Relaxed structures from a DFT study of one CH4 molecule in hydrogenated amorphous silicon carbonitride (SiCN:H) with 21% H (modelled as Si46N32C26H28)

They can include metastable forms, forms that only their symmetry keeps from distorting, and reference structures, such as a clean host or a free molecule. Many lattices were held, and may come from another functional. Learned potentials proposed many of the starting structures, and made any amorphous part.

A cell of the film with one added CH4 (27 C, 32 H, 32 N and 46 Si atoms), relaxed in r2SCAN+rVV10:
137
Lattice="11.3335 0.0023 -0.0803 0.0021 11.3326 0.0532 -0.0801 0.0533 11.3846" pbc="T T T"
C 6.955 3.172 0.132
H 10.344 8.018 0.117
N 0.347 1.15 0.211
H 0.28 4.985 0.387
Si 2.743 4.557 0.604
H 3.598 7.762 0.553
H 6.861 4.114 0.684
H 5.139 8.634 0.657
Si 10.522 4.06 0.817
H 2.711 10.884 0.818
C 2.555 2.845 1.049
H 8.477 5.535 1.01
C 4.514 7.88 1.135
H 5.045 6.925 1.175
N 4.915 1.414 1.324
N 7.079 11.326 1.324
N 9.199 1.507 1.351
Si 6.542 1.756 1.421
C 10.194 10.399 1.447
H 1.576 3.007 1.647
Si 10.88 1.1 1.651
C 9.108 4.947 1.689
N 11.226 3.028 1.969
Si 8.659 11.287 1.969
H 4.291 8.223 2.146
H 10.573 9.681 2.191
Si 3.747 2.159 2.32
C 2.527 5.414 2.254
H 9.615 5.691 2.337
H 1.518 5.857 2.274
H 3.212 6.256 2.397
H 6.67 8.188 2.421
N 7.05 2.556 2.825
H 1.981 0.613 2.875
N 2.994 0.735 2.897
Si 8.097 4.037 3.031
H 6.101 5.312 2.981
H 8.309 8.284 3.073
C 7.244 8.293 3.348
H 2.344 8.494 3.333
C 11.222 0.899 3.599
Si 10.945 2.807 3.625
N 4.231 3.331 3.614
C 6.78 5.091 3.833
C 8.304 11.225 3.77
Si 2.75 4.332 3.885
N 4.97 9.952 3.951
Si 7.885 1.736 4.136
Si 6.79 9.964 4.117
C 9.175 3.137 4.274
N 2.533 8.453 4.335
Si 3.794 11.276 4.254
C 1.333 3.266 4.545
Si 10.137 10.966 4.493
Si 6.938 6.894 4.575
Si 5.716 3.64 4.674
H 4.679 0.962 4.806
H 2.435 6.422 4.798
Si 4.235 8.618 4.863
N 10.871 9.346 4.88
Si 1.219 1.342 5.007
N 2.955 5.576 5.074
N 5.244 7.179 5.113
N 6.749 2.209 5.418
C 2.283 11.128 5.396
Si 1.352 9.234 5.458
N 8.334 7.201 5.674
N 6.961 10.038 5.84
N 10.509 4.715 5.943
Si 9.862 8.17 5.878
N 9.709 0.132 6.02
Si 9.031 3.881 6.011
Si 4.311 5.976 6.047
H 10.922 7.19 6.063
Si 0.654 3.813 6.225
N 5.163 4.491 6.157
H 10.596 5.536 6.532
C 4.105 9.232 6.553
C 0.48 1.981 6.651
H 3.35 3.04 6.719
Si 8.402 10.521 6.652
N 7.78 4.844 6.877
N 1.552 8.468 6.966
Si 5.7 9.999 7.023
Si 3.096 10.764 7.011
Si 10.203 1.398 7.072
Si 7.387 1.849 7.065
N 8.964 2.548 7.079
Si 8.408 6.383 7.261
H 1.634 5.783 7.369
C 9.179 9.052 7.447
Si 6.228 4.308 7.504
H 9.829 6.368 7.643
N 7.72 0.253 7.718
C 3.203 2.682 7.743
C 1.236 4.825 7.709
N 3.878 6.598 7.693
Si 3.086 8.211 7.656
C 4.655 11.33 7.888
Si 1.67 1.645 8.019
H 10.122 9.322 7.991
C 6.261 2.64 8.158
H 0.298 5.05 8.242
Si 4.657 1.744 8.33
C 1.784 11.13 8.309
N 6.243 9.212 8.492
N 7.757 6.969 8.746
C 10.327 0.781 8.838
Si 7.857 8.669 8.836
Si 0.132 10.741 8.834
Si 2.286 3.908 8.902
N 5.624 4.846 9.096
Si 8.672 0.124 9.162
H 6.999 6.458 9.194
Si 4.385 6.02 9.273
N 3.355 9.023 9.324
Si 4.894 9.96 9.268
H 7.118 1.603 9.555
C 1.305 2.519 9.625
Si 5.912 3.248 9.901
Si 2.158 10.163 9.912
Si 10.976 2.049 10.13
N 4.616 2.051 10.078
H 2.176 6.004 10.142
H 4.886 7.136 10.084
C 2.923 5.184 10.227
N 0.372 9.764 10.199
C 8.503 9.814 10.203
C 7.776 1.132 10.271
N 9.883 3.256 10.75
N 5.446 10.69 10.708
Si 7.111 10.915 11.065
Si 4.469 0.72 11.177
Si 1.86 1.646 11.184
Si 10.192 9.528 11.201
C 2.784 11.362 11.196
Si 8.51 2.382 11.324

A cell of the film with one added CH4 (27 C, 32 H, 32 N and 46 Si atoms), relaxed in r2SCAN+rVV10:
137
Lattice="11.3335 0.0023 -0.0803 0.0021 11.3326 0.0532 -0.0801 0.0533 11.3846" pbc="T T T"
Si 8.466 2.383 -0.015
C 6.83 3.222 0.175
N 0.215 1.194 0.25
H 10.161 8.158 0.343
H 0.33 4.89 0.495
Si 2.537 4.599 0.625
H 6.73 4.166 0.725
Si 10.434 4.067 0.882
H 2.578 10.926 0.867
C 2.42 2.883 1.097
H 8.416 5.587 1.056
N 6.948 0.046 1.318
N 4.788 1.459 1.369
N 9.065 1.572 1.403
Si 6.414 1.807 1.463
C 10.075 10.505 1.514
Si 10.749 1.129 1.696
H 1.448 3.014 1.706
C 9.035 4.994 1.74
Si 8.519 0.025 1.972
N 11.105 3.028 2.029
H 10.452 9.772 2.243
C 2.478 5.488 2.277
H 1.567 6.104 2.343
Si 3.618 2.206 2.36
H 9.535 5.728 2.404
H 3.311 6.203 2.382
H 6.453 8.235 2.466
H 1.856 0.652 2.909
N 2.867 0.784 2.95
N 6.924 2.603 2.872
H 5.987 5.341 3.007
H 8.129 8.314 3.041
Si 7.988 4.076 3.073
C 7.078 8.333 3.365
H 2.225 8.55 3.372
C 11.096 0.922 3.653
Si 10.821 2.821 3.681
N 4.109 3.374 3.653
C 8.166 11.267 3.822
Si 2.633 4.381 3.917
C 6.662 5.132 3.866
N 4.83 9.983 3.986
Si 7.753 1.776 4.184
Si 6.65 10.002 4.157
C 9.052 3.166 4.319
Si 3.665 11.311 4.298
N 2.4 8.481 4.375
Si 10.006 10.997 4.542
C 1.219 3.292 4.568
Si 6.801 6.935 4.602
Si 5.593 3.68 4.711
H 2.321 6.471 4.828
H 4.553 0.991 4.856
Si 4.101 8.651 4.901
N 10.739 9.378 4.927
Si 1.098 1.363 5.044
N 2.83 5.62 5.112
N 5.114 7.215 5.155
C 2.158 11.152 5.443
N 6.62 2.249 5.463
Si 1.223 9.261 5.503
N 8.195 7.246 5.698
Si 9.728 8.204 5.918
N 6.824 10.069 5.884
N 10.393 4.739 5.976
N 9.573 0.163 6.066
Si 8.91 3.915 6.054
Si 4.183 6.012 6.095
H 10.786 7.221 6.098
Si 0.542 3.829 6.237
N 5.034 4.527 6.197
H 10.489 5.561 6.56
C 3.975 9.258 6.598
C 0.357 2.004 6.684
Si 8.265 10.554 6.696
H 3.236 3.038 6.753
N 7.648 4.875 6.907
N 1.424 8.487 7.009
Si 10.077 1.43 7.111
Si 7.261 1.886 7.109
N 8.84 2.583 7.123
Si 5.568 10.023 7.075
Si 2.968 10.791 7.061
Si 8.262 6.421 7.279
H 1.52 5.793 7.371
Si 6.096 4.341 7.545
C 9.046 9.085 7.49
H 9.682 6.398 7.634
C 1.15 4.82 7.693
Si 2.959 8.239 7.705
N 7.587 0.288 7.764
C 3.087 2.685 7.778
N 3.757 6.633 7.751
C 4.527 11.35 7.944
H 9.989 9.367 8.03
Si 1.543 1.666 8.057
C 6.135 2.674 8.203
H 0.202 5.006 8.204
Si 4.539 1.763 8.379
C 1.649 11.15 8.357
N 6.114 9.242 8.546
N 7.625 7.002 8.772
C 10.196 0.823 8.879
Si 2.176 3.925 8.921
H 0.226 7.13 8.936
Si 7.728 8.703 8.883
Si -0.003 10.778 8.895
N 5.498 4.883 9.14
Si 8.54 0.165 9.207
H 6.873 6.486 9.226
Si 4.251 6.048 9.338
Si 4.764 9.984 9.328
N 3.221 9.052 9.379
H 6.998 1.647 9.601
C 1.179 2.552 9.657
H 10.909 5.714 9.755
C 11.05 6.795 9.762
H 10.062 7.249 9.81
Si 5.783 3.286 9.945
Si 2.028 10.198 9.967
N 4.497 2.078 10.123
H 2.035 6.007 10.122
Si 10.852 2.089 10.168
C 2.784 5.198 10.247
H 4.736 7.148 10.197
C 7.653 1.175 10.321
N 0.231 9.821 10.273
C 8.374 9.855 10.255
H 0.283 7.09 10.726
N 9.772 3.308 10.8
N 5.313 10.711 10.772
Si 6.979 10.955 11.117
C 2.652 0.069 11.192
Si 4.342 0.752 11.229
Si 1.73 1.687 11.228
Si 10.053 9.62 11.284

A cell of the film with one added CH4 (27 C, 32 H, 32 N and 46 Si atoms), relaxed in r2SCAN+rVV10:
137
Lattice="11.3335 0.0023 -0.0803 0.0021 11.3326 0.0532 -0.0801 0.0533 11.3846" pbc="T T T"
C 7.022 3.204 0.097
H 10.406 8.05 0.08
N 0.411 1.178 0.168
H 0.376 4.996 0.36
H 5.538 5.865 0.424
Si 2.807 4.591 0.54
C 6.168 6.732 0.635
H 6.939 4.141 0.655
Si 10.599 4.08 0.782
H 5.536 7.616 0.755
H 2.765 10.918 0.771
C 2.621 2.882 1.004
H 8.577 5.553 0.963
N 7.142 0.025 1.238
N 4.979 1.445 1.286
N 9.264 1.539 1.315
Si 6.607 1.787 1.384
C 10.257 10.431 1.409
H 6.739 6.552 1.54
Si 10.947 1.128 1.61
H 1.642 3.042 1.603
C 9.193 4.971 1.655
N 11.3 3.043 1.929
Si 8.723 11.32 1.934
C 2.673 5.478 2.182
H 1.727 6.043 2.216
H 10.638 9.713 2.153
Si 3.812 2.197 2.276
H 9.698 5.717 2.303
H 3.463 6.236 2.308
H 6.713 8.3 2.424
H 2.043 0.652 2.833
N 7.114 2.589 2.79
N 3.056 0.775 2.856
Si 8.165 4.068 2.993
H 6.15 5.319 2.975
H 8.37 8.339 3.031
C 7.313 8.352 3.334
H 2.425 8.555 3.279
C 11.287 0.929 3.561
Si 11.009 2.834 3.585
N 4.3 3.367 3.569
C 8.369 11.264 3.737
Si 2.823 4.376 3.826
C 6.852 5.12 3.809
N 5.036 9.986 3.899
Si 7.95 1.77 4.101
Si 6.857 10.013 4.093
C 9.242 3.167 4.235
Si 3.859 11.311 4.208
N 2.6 8.493 4.282
C 1.4 3.307 4.494
Si 7.004 6.934 4.54
Si 10.2 11.002 4.457
Si 5.784 3.668 4.639
H 2.505 6.469 4.732
H 4.747 0.994 4.76
Si 4.301 8.657 4.812
N 10.933 9.383 4.84
Si 1.286 1.378 4.962
N 3.015 5.618 5.013
N 5.307 7.214 5.065
N 6.814 2.242 5.384
Si 1.417 9.273 5.408
C 2.35 11.165 5.354
N 8.403 7.237 5.636
Si 9.926 8.21 5.841
N 7.017 10.087 5.812
N 10.568 4.755 5.891
N 9.77 0.169 5.983
Si 9.092 3.918 5.97
Si 4.368 6.01 5.991
H 10.986 7.232 6.036
N 5.218 4.524 6.115
Si 0.715 3.852 6.172
H 10.661 5.578 6.475
C 4.17 9.269 6.507
C 0.541 2.02 6.603
Si 8.462 10.562 6.618
H 3.415 3.064 6.676
N 7.837 4.88 6.833
N 1.613 8.505 6.913
Si 10.265 1.437 7.032
Si 7.45 1.888 7.033
N 9.028 2.588 7.043
Si 5.758 10.037 6.993
Si 3.158 10.799 6.971
Si 8.472 6.416 7.219
H 1.698 5.815 7.322
C 9.24 9.091 7.409
Si 6.283 4.347 7.464
H 9.89 6.397 7.612
N 3.922 6.627 7.624
Si 3.145 8.247 7.602
N 7.781 0.293 7.685
C 3.264 2.711 7.701
C 1.294 4.858 7.656
C 4.713 11.363 7.86
Si 1.728 1.676 7.973
H 10.182 9.362 7.954
C 6.32 2.68 8.123
H 0.356 5.084 8.187
Si 4.717 1.777 8.297
C 1.838 11.162 8.263
N 6.301 9.246 8.458
N 7.81 7.003 8.698
C 10.386 0.817 8.797
Si 7.916 8.704 8.796
Si 0.188 10.774 8.792
Si 2.337 3.936 8.85
Si 8.731 0.158 9.128
N 5.674 4.891 9.056
H 7.026 6.501 9.11
Si 4.414 6.051 9.203
Si 4.95 9.987 9.239
N 3.408 9.06 9.277
H 7.173 1.632 9.525
C 1.362 2.549 9.579
Si 5.971 3.288 9.866
Si 2.215 10.198 9.868
N 4.682 2.082 10.043
H 4.841 7.21 9.976
Si 11.038 2.078 10.089
H 2.215 6.025 10.079
C 7.832 1.159 10.239
C 2.966 5.21 10.164
N 0.429 9.798 10.157
C 8.564 9.844 10.166
N 9.949 3.286 10.714
N 5.5 10.702 10.689
Si 7.168 10.938 11.035
C 2.842 0.064 11.098
Si 4.532 0.747 11.142
Si 1.923 1.681 11.14
H 6.778 6.937 11.188
Si 10.254 9.56 11.162
Si 8.573 2.411 11.287

A cell of the film (26 C, 28 H, 32 N and 46 Si atoms), relaxed in r2SCAN+rVV10:
132
Lattice="11.3335 0.0023 -0.0803 0.0021 11.3326 0.0532 -0.0801 0.0533 11.3846" pbc="T T T"
C 6.984 3.184 0.147
N 0.358 1.228 0.299
H 0.038 5.25 0.333
H 6.887 4.115 0.704
Si 3.289 4.612 0.658
Si 10.411 4.247 0.773
H 4.776 4.632 0.754
H 2.691 10.93 0.824
C 2.613 2.937 1.049
H 8.299 5.623 1.036
N 7.106 0.046 1.25
N 4.919 1.438 1.342
N 9.25 1.454 1.323
Si 6.55 1.768 1.428
C 9.895 9.961 1.434
H 1.662 3.221 1.538
Si 10.917 1.516 1.707
C 8.974 5.044 1.676
Si 8.709 11.216 1.93
N 11.127 3.262 1.994
H 1.557 5.753 2.051
C 2.611 5.476 2.204
H 10.307 9.316 2.217
Si 3.74 2.204 2.32
H 9.492 5.801 2.302
H 3.149 6.406 2.435
H 6.504 8.248 2.418
H 1.965 0.649 2.837
N 7.057 2.595 2.818
N 2.971 0.795 2.904
H 8.194 8.335 2.915
Si 8.04 4.106 3.035
H 6.045 5.352 2.982
C 7.163 8.342 3.292
H 2.31 8.561 3.32
C 11.198 1.044 3.564
N 4.218 3.364 3.643
Si 10.913 2.986 3.672
C 8.305 11.268 3.741
Si 2.756 4.417 3.843
C 6.724 5.144 3.837
N 4.937 10.012 3.922
Si 7.884 1.785 4.13
Si 6.767 10.02 4.081
Si 3.77 11.333 4.248
C 9.138 3.229 4.29
N 2.504 8.526 4.321
Si 10.122 11.062 4.447
C 1.323 3.368 4.546
Si 6.91 6.959 4.535
Si 5.69 3.686 4.682
H 4.661 1.009 4.807
H 2.427 6.496 4.771
Si 4.203 8.693 4.836
N 10.866 9.45 4.857
Si 1.208 1.435 4.983
N 2.938 5.647 5.058
N 5.224 7.26 5.092
N 6.74 2.27 5.423
Si 1.325 9.314 5.442
C 2.253 11.202 5.389
N 8.313 7.275 5.619
Si 9.841 8.262 5.821
N 6.925 10.121 5.809
N 10.498 4.786 5.942
N 9.684 0.239 5.982
Si 9.019 3.953 6.024
Si 4.31 6.048 5.98
H 10.894 7.269 5.984
Si 0.645 3.887 6.235
N 5.146 4.566 6.168
H 10.589 5.622 6.509
C 4.075 9.301 6.538
Si 8.378 10.611 6.601
C 0.474 2.052 6.65
H 3.32 3.119 6.743
N 7.774 4.928 6.871
N 1.516 8.533 6.95
Si 5.673 10.073 7
Si 3.072 10.844 7.003
Si 10.194 1.467 7.078
Si 7.376 1.925 7.071
N 8.957 2.627 7.102
Si 8.396 6.48 7.215
H 1.591 5.848 7.405
C 9.15 9.132 7.388
Si 6.237 4.394 7.491
H 9.817 6.476 7.598
N 3.842 6.665 7.639
Si 3.043 8.3 7.642
N 7.706 0.325 7.694
C 1.196 4.884 7.733
C 4.636 0.07 7.827
C 3.181 2.757 7.767
H 10.092 9.403 7.935
Si 1.653 1.693 8.032
C 6.243 2.738 8.17
Si 4.641 1.813 8.342
H 0.248 5.101 8.252
C 1.779 11.182 8.317
N 6.206 9.265 8.457
N 7.734 7.046 8.695
C 10.324 0.829 8.847
Si 7.83 8.745 8.782
Si 2.22 3.946 8.928
Si 0.127 10.78 8.851
Si 8.662 0.16 9.141
N 5.604 4.954 9.122
Si 4.172 5.825 9.063
H 6.96 6.551 9.13
N 3.355 9.049 9.33
Si 4.878 10.016 9.26
H 7.109 1.651 9.544
C 1.288 2.553 9.655
Si 5.919 3.276 9.943
Si 2.14 10.198 9.93
N 4.621 2.09 10.092
C 8.469 9.853 10.146
C 7.761 1.16 10.249
Si 10.969 2.083 10.174
C 2.884 5.276 10.227
H 2.031 5.972 10.182
N 0.37 9.792 10.197
N 5.428 10.716 10.714
N 9.863 3.293 10.766
H 10.237 7.902 11.106
Si 7.102 10.94 11.053
C 2.767 0.081 11.152
Si 4.463 0.748 11.198
Si 1.878 1.723 11.233
Si 10.092 9.383 11.159
Si 8.516 2.372 11.326
